Relaxed structures: I41/amd ScPO4(100) on I41/amd HfSiO4(100)

1 cell of ScPO4(100) on 1 of HfSiO4(100), with [001] along [001]; the film is strained by +2.9% and −0.1% in the plane and −0.9% along its normal. The learned potential PET-MAD placed the film on the substrate, for up to three pairs of terminations. DFT then relaxed up to 6 Å on each side of the interface, with the rest of the substrate held and the rest of the film rigid, and the same atoms of each slab alone.

The interface (12 Hf, 96 O, 12 P, 12 Sc and 12 Si atoms), relaxed in r2SCAN+rVV10:
144
Lattice="5.9625 0 0 0 6.557 0 0 0 51.84" pbc="T T F"
O 5.711 0.001 6.789
O 4.722 3.277 6.789
O 3.362 1.182 7.842
O 1.109 2.094 7.84
Si 5.926 3.277 7.846
O 1.108 4.462 7.84
O 3.361 5.371 7.84
Si 4.507 6.555 7.846
Hf 3.05 3.277 8.023
Hf 1.419 6.556 8.023
O 4.947 3.279 9.195
O 5.487 6.555 9.194
O 2.587 3.279 10.042
O 1.883 6.555 10.043
Hf 5.941 0 11.246
Hf 4.493 3.279 11.246
O 4.043 1.214 11.257
O 0.427 2.063 11.258
Si 1.5 3.277 11.255
O 0.428 4.492 11.258
O 4.044 5.342 11.257
Si 2.972 6.556 11.254
O 1.904 0 12.469
O 2.567 3.279 12.469
O 5.549 0 13.321
O 4.886 3.279 13.321
Hf 1.491 0 14.534
Si 4.472 0 14.534
O 3.395 1.213 14.534
O 1.077 2.065 14.534
Si 0 3.279 14.534
Hf 2.981 3.279 14.534
O 1.077 4.492 14.534
O 3.395 5.344 14.534
O 5.549 0 15.748
O 4.886 3.279 15.748
O 1.904 0 16.6
O 2.567 3.279 16.6
Hf 0 0 17.813
Si 2.981 0 17.813
O 4.058 1.213 17.813
O 0.414 2.065 17.813
Si 1.491 3.279 17.813
Hf 4.472 3.279 17.813
O 0.414 4.492 17.813
O 4.058 5.344 17.813
O 1.904 0 19.026
O 2.567 3.279 19.026
O 5.549 0 19.878
O 4.886 3.279 19.878
Hf 1.494 0 21.094
Si 4.474 0 21.091
O 3.4 1.214 21.092
O 1.072 2.065 21.092
Hf 2.978 3.279 21.094
Si 5.961 3.279 21.091
O 1.072 4.492 21.092
O 3.4 5.343 21.092
O 5.547 0 22.309
O 4.888 3.279 22.309
O 1.906 0 23.159
O 2.566 3.279 23.159
Si 2.964 0 24.391
Hf 5.954 0 24.365
O 4.05 1.212 24.376
O 0.423 2.066 24.377
Si 1.508 3.279 24.391
Hf 4.481 3.278 24.365
O 0.422 4.49 24.377
O 4.05 5.345 24.377
O 1.866 0 25.587
O 2.607 3.278 25.587
O 5.431 0.001 26.455
O 5.004 3.278 26.455
Sc 1.477 0 27.627
P 4.452 0 27.65
O 3.478 1.189 27.64
O 0.994 2.09 27.639
P 0.021 3.279 27.65
Sc 2.996 3.279 27.627
O 0.995 4.468 27.639
O 3.478 5.368 27.639
O 5.457 0 28.818
O 4.979 3.279 28.818
O 1.994 0 29.706
O 2.479 3.279 29.706
Sc 0.007 0 30.888
P 2.987 0 30.885
O 3.972 1.188 30.886
O 0.501 2.091 30.886
P 1.486 3.279 30.884
Sc 4.466 3.279 30.889
O 0.501 4.467 30.887
O 3.971 5.369 30.886
O 1.997 0.001 32.069
O 2.476 3.278 32.069
O 4.979 3.28 32.956
O 5.457 6.556 32.956
Sc 1.488 0.001 34.139
P 4.468 0 34.138
O 3.491 1.191 34.138
O 0.983 2.089 34.138
P 0.005 3.28 34.138
Sc 2.985 3.279 34.138
O 0.984 4.469 34.139
O 3.488 5.369 34.139
O 5.457 0 35.32
O 4.978 3.279 35.319
O 1.998 0.001 36.207
O 2.476 3.277 36.208
Sc 0.004 0 37.389
P 2.986 0.001 37.389
O 3.965 1.191 37.39
O 0.507 2.09 37.39
P 1.487 3.279 37.389
Sc 4.469 3.279 37.389
O 0.51 4.469 37.389
O 3.964 5.368 37.389
O 1.997 0.001 38.571
O 2.476 3.278 38.571
O 4.979 3.28 39.459
O 5.457 6.556 39.459
Sc 1.516 0.002 40.649
O 3.496 1.188 40.641
O 0.977 2.09 40.641
Sc 2.959 3.28 40.649
P 5.959 3.279 40.642
O 0.977 4.467 40.642
O 3.494 5.368 40.642
P 4.476 6.556 40.641
O 5.477 0.002 41.82
O 4.956 3.277 41.82
O 2.063 0.001 42.696
O 2.409 3.277 42.696
Sc 0.136 0 43.814
Sc 4.336 3.278 43.818
P 2.994 0 43.975
O 4.02 1.173 43.988
O 0.451 2.106 43.988
P 1.478 3.277 43.973
O 0.452 4.449 43.986
O 4.021 5.385 43.987
O 2.538 3.279 45.051
O 1.933 6.554 45.053

The strained slab of I41/amd ScPO4(100) alone (48 O, 12 P and 12 Sc atoms), relaxed in r2SCAN+rVV10:
72
Lattice="5.9625 0 0 0 6.557 0 0 0 32" pbc="T T F"
O 5.518 0 6.709
O 4.919 3.278 6.709
P 4.462 0 7.794
O 3.436 1.172 7.782
O 1.037 2.106 7.782
P 0.012 3.278 7.794
O 1.037 4.451 7.782
O 3.436 5.384 7.782
Sc 1.355 0 7.936
Sc 3.119 3.278 7.936
O 5.393 -0.001 9.068
O 5.043 3.279 9.068
O 1.974 0 9.942
O 2.499 3.279 9.942
P 2.979 0 11.12
Sc 5.944 0 11.121
O 3.961 1.19 11.119
O 0.513 2.089 11.12
P 1.495 3.279 11.12
Sc 4.492 3.279 11.121
O 0.513 4.468 11.12
O 3.961 5.367 11.12
O 1.997 0 12.305
O 2.476 3.278 12.305
O 4.979 3.279 13.193
O 5.457 6.556 13.193
Sc 1.488 0 14.375
P 4.469 0 14.375
O 3.492 1.19 14.374
O 0.983 2.089 14.374
P 0.005 3.279 14.375
Sc 2.985 3.278 14.375
O 0.984 4.469 14.375
O 3.489 5.368 14.375
O 5.458 -0.001 15.556
O 4.979 3.279 15.556
O 1.998 0.001 16.444
O 2.476 3.277 16.444
Sc 0.004 0 17.626
P 2.987 0.001 17.626
O 3.965 1.19 17.626
O 0.507 2.09 17.627
P 1.487 3.278 17.626
Sc 4.469 3.279 17.626
O 0.511 4.469 17.625
O 3.964 5.367 17.625
O 1.997 0 18.807
O 2.476 3.278 18.807
O 4.979 3.279 19.695
O 5.457 6.556 19.695
Sc 1.517 0.002 20.886
O 3.496 1.188 20.877
O 0.978 2.09 20.878
Sc 2.96 3.28 20.885
P 5.96 3.279 20.879
O 0.977 4.467 20.879
O 3.495 5.368 20.879
P 4.476 6.556 20.877
O 5.477 0.002 22.056
O 4.956 3.276 22.056
O 2.063 0.001 22.932
O 2.41 3.276 22.932
Sc 0.137 0 24.051
Sc 4.336 3.277 24.054
P 2.994 0 24.211
O 4.02 1.172 24.225
O 0.452 2.106 24.224
P 1.479 3.277 24.21
O 0.453 4.449 24.222
O 4.021 5.385 24.223
O 2.538 3.278 25.288
O 1.933 6.554 25.289
